Relaxed point defects in LiGdSn (P63mc)

Each is one defect in a periodic cell, named by the atoms that it adds and removes. Nearby atoms may have rearranged, and its site needn't be the most stable one. Unless it was free, the lattice is the bulk crystal's, which may come from another functional.

One Sn vacancy (Gd16Li16Sn15, net moment 0.5 μB), relaxed in r2SCAN:
47
Lattice="-9.4155 0 0 -4.7077 8.1598 0 0 0 -14.8704" pbc="T T T"
Gd -2.556 3.988 -13.59
Gd -4.915 8.083 -13.588
Gd -4.518 0.133 -13.52
Gd -6.899 4.206 -13.536
Li -9.411 2.76 -12.195
Li -11.762 6.835 -12.218
Sn -7.064 1.401 -11.801
Sn -9.413 5.473 -11.788
Sn -4.709 5.474 -11.587
Sn -2.305 1.42 -11.509
Li -4.706 2.728 -11.269
Li -7.076 6.842 -11.254
Gd -9.244 0.032 -9.901
Gd -7.192 4.021 -9.857
Gd -11.708 4.252 -9.902
Gd -9.622 8.07 -9.801
Li -2.307 1.419 -8.397
Li -4.751 5.451 -8.43
Sn -4.755 2.718 -8.121
Sn -7.109 6.806 -8.118
Sn -11.812 6.803 -7.84
Li -7.189 1.428 -7.512
Li -9.444 5.342 -7.539
Gd -4.539 0.121 -6.127
Gd -2.637 4.053 -6.102
Gd -6.792 4.257 -6.06
Gd -4.899 7.985 -6.102
Li -11.741 6.847 -4.707
Li -9.408 2.757 -4.588
Sn -9.388 5.458 -4.453
Sn -7.065 1.424 -4.447
Sn -2.328 1.408 -4.181
Sn -4.68 5.49 -4.08
Li -4.699 2.743 -3.75
Li -7.065 6.842 -3.751
Gd -9.235 0.127 -2.411
Gd -7.252 4.004 -2.364
Gd -11.594 4.219 -2.417
Gd -9.628 8.072 -2.399
Li -2.392 1.368 -1.05
Li -4.744 5.449 -0.99
Sn -4.757 2.711 -0.672
Sn -7.118 6.803 -0.672
Sn -9.464 2.722 -0.419
Sn -11.811 6.802 -0.412
Li -7.1 1.366 -0.046
Li -9.456 5.449 -0.048

One interstitial H atom (Gd8HLi8Sn8, net moment 0.4 μB), relaxed in r2SCAN with the lattice free:
25
Lattice="0 0.0001 -7.5315 -4.6802 -8.1176 0 -9.3604 0 0" pbc="T T T"
Gd -4.679 -8.109 -6.255
Gd -9.359 -7.886 -6.232
Gd -11.497 -4.165 -6.233
Gd -7.222 -4.165 -6.233
Sn -4.679 -2.694 -4.8
Li -4.679 -5.42 -4.745
Li -7.038 -1.334 -4.744
Li -2.321 -1.334 -4.744
Sn -11.693 -6.749 -4.194
Sn -7.025 -6.749 -4.194
Sn -9.359 -2.706 -4.189
Li -9.359 -5.406 -3.642
Gd -4.679 -8.111 -2.504
Gd -6.678 -3.858 -2.462
Gd -2.681 -3.858 -2.462
Gd -4.679 -0.381 -2.462
H -4.679 -2.693 -2.113
Li -11.674 -6.746 -1.022
Li -7.045 -6.746 -1.022
Li -9.359 -2.733 -1.038
Sn -9.359 -5.41 -0.724
Sn -4.679 -5.441 -0.415
Sn -7.055 -1.334 -0.418
Sn -2.304 -1.334 -0.418
Li -4.679 -2.698 -0.198
